Relaxed structures: Si0.375Ge0.53125Sn0.09375/Si0.625Ge0.28125Sn0.09375 on Si(001)

Each layer is strained to the substrate's lattice, and an alloy is one quasirandom cell.

Bulk Si0.375Ge0.53125Sn0.09375, strained in its (001) plane (17 Ge, 12 Si and 3 Sn atoms), relaxed in r2SCAN+rVV10:
32
Lattice="7.682 0 0 0 7.682 0 0 0 11.6086" pbc="T T T"
Ge 3.836 3.847 0.665
Ge 0.011 3.876 0.688
Ge 7.639 7.645 0.686
Si 3.886 7.678 0.667
Ge 1.939 7.605 2.02
Ge 5.745 0.004 2.125
Si 1.929 3.938 2.081
Ge 5.757 3.846 2.181
Sn 1.895 1.929 3.579
Ge 5.779 1.877 3.606
Ge 1.928 5.771 3.586
Ge 5.743 5.814 3.614
Si 3.835 5.896 4.997
Ge 3.921 1.774 5.088
Ge 7.672 5.81 5.091
Ge 7.593 1.878 5.181
Sn 3.948 3.884 6.468
Ge 7.558 3.859 6.534
Si 3.823 7.631 6.563
Si 0.016 7.669 6.604
Si 1.931 0.011 7.985
Ge 5.752 7.674 7.986
Sn 1.854 3.828 8.115
Si 5.817 3.83 8.109
Si 5.747 1.912 9.438
Si 1.951 1.773 9.524
Ge 5.773 5.753 9.468
Ge 1.924 5.91 9.563
Si 3.865 1.877 10.871
Ge 7.672 1.887 10.864
Si 3.883 5.802 10.901
Si 7.654 5.788 10.888

Bulk Si0.625Ge0.28125Sn0.09375, strained in its (001) plane (9 Ge, 20 Si and 3 Sn atoms), relaxed in r2SCAN+rVV10:
32
Lattice="7.682 0 0 0 7.682 0 0 0 11.4246" pbc="T T T"
Si 3.839 3.881 0.71
Ge 3.843 7.635 0.707
Ge 0.002 0.004 0.949
Si 0.004 3.838 0.954
Si 5.7 0.003 2.204
Si 5.701 3.843 2.163
Si 1.984 3.87 2.183
Si 1.985 7.655 2.224
Si 2.06 1.932 3.502
Si 5.618 1.93 3.495
Si 1.943 5.751 3.617
Ge 5.743 5.756 3.614
Si 3.845 1.93 4.982
Sn 7.673 1.928 4.969
Si 0.027 5.753 5.011
Si 3.817 5.755 5.006
Si 3.838 0.002 6.323
Si 3.861 3.842 6.347
Si 7.661 3.952 6.489
Si 0.005 7.572 6.467
Ge 1.972 0.005 7.799
Ge 1.97 3.835 7.793
Si 5.71 3.885 7.786
Ge 5.71 7.634 7.792
Si 2.007 1.925 9.192
Ge 5.683 1.951 9.169
Si 5.629 5.729 9.214
Ge 2.041 5.756 9.245
Sn 0.026 1.946 10.731
Ge 3.82 1.947 10.709
Si 3.868 5.731 10.712
Sn 7.646 5.736 10.736

A superlattice of the two layers (41 Ge, 47 Si and 8 Sn atoms), relaxed in r2SCAN:
96
Lattice="7.682 0 0 0 7.682 0 0 0 34.5498" pbc="T T T"
Si 3.841 7.674 0.643
Ge 3.832 3.868 0.717
Ge 7.676 7.562 0.652
Ge 0.003 3.986 0.791
Ge 1.933 7.588 2.05
Si 1.937 3.975 2.141
Ge 5.746 7.663 2.076
Ge 5.74 3.879 2.243
Sn 1.881 1.933 3.594
Ge 5.788 1.857 3.595
Ge 1.944 5.787 3.656
Ge 5.726 5.847 3.659
Ge 3.925 1.765 5.09
Ge 7.666 5.82 5.13
Si 3.839 5.91 5.067
Ge 7.585 1.875 5.205
Sn 3.952 3.867 6.503
Ge 7.554 3.859 6.569
Si 0.016 7.675 6.641
Si 3.824 7.65 6.609
Si 1.929 0.017 8.023
Ge 5.756 0 8.024
Sn 1.852 3.822 8.162
Si 5.82 3.827 8.157
Si 5.754 1.905 9.484
Ge 5.776 5.762 9.509
Si 1.948 1.76 9.576
Ge 1.92 5.919 9.608
Si 3.871 1.861 10.912
Ge 7.669 1.857 10.92
Si 3.887 5.808 10.941
Si 7.651 5.805 10.947
Ge 3.836 3.839 12.287
Ge 0.015 3.864 12.31
Si 3.903 7.673 12.338
Ge 7.626 7.641 12.411
Si 1.931 3.916 13.692
Ge 1.969 7.593 13.706
Ge 5.761 3.831 13.786
Ge 5.717 0.002 13.875
Sn 1.931 1.944 15.234
Ge 1.954 5.719 15.22
Ge 5.75 1.942 15.309
Ge 5.735 5.731 15.285
Ge 0.017 5.726 16.708
Si 3.828 5.711 16.682
Ge 7.619 1.945 16.815
Ge 3.903 1.95 16.841
Ge 3.841 7.588 18.145
Si 3.845 3.913 18.167
Si 7.678 3.861 18.196
Ge 7.681 7.652 18.196
Si 1.934 3.872 19.54
Si 5.748 3.882 19.536
Si 5.741 7.645 19.566
Si 1.94 7.65 19.583
Si 5.65 1.927 20.821
Si 2.026 1.932 20.856
Si 1.91 5.749 20.979
Ge 5.775 5.757 21.016
Si 3.852 1.931 22.3
Sn 7.665 1.926 22.35
Si 0.035 5.751 22.416
Si 3.809 5.754 22.354
Si 3.836 0.008 23.669
Si 3.86 3.836 23.694
Si 7.661 3.944 23.876
Si 0.007 7.576 23.851
Ge 1.98 0.011 25.167
Ge 1.978 3.832 25.164
Si 5.701 3.885 25.154
Ge 5.702 7.635 25.157
Ge 5.682 1.951 26.54
Si 2.009 1.924 26.565
Si 5.627 5.73 26.583
Ge 2.041 5.76 26.619
Sn 0.028 1.949 28.109
Ge 3.818 1.945 28.077
Si 3.871 5.738 28.084
Sn 7.642 5.739 28.123
Si 3.837 3.88 29.492
Ge 3.846 7.642 29.509
Ge 7.68 0.012 29.767
Si 0.006 3.836 29.768
Si 5.69 0.022 31.024
Si 5.682 3.829 30.957
Si 2.003 3.874 30.984
Si 1.993 7.658 31.034
Si 2.084 1.941 32.309
Si 5.596 1.947 32.34
Si 1.962 5.749 32.427
Ge 5.719 5.746 32.389
Si 0.004 5.732 33.745
Si 3.827 1.924 33.85
Sn 0.01 1.971 33.751
Si 3.836 5.774 33.836
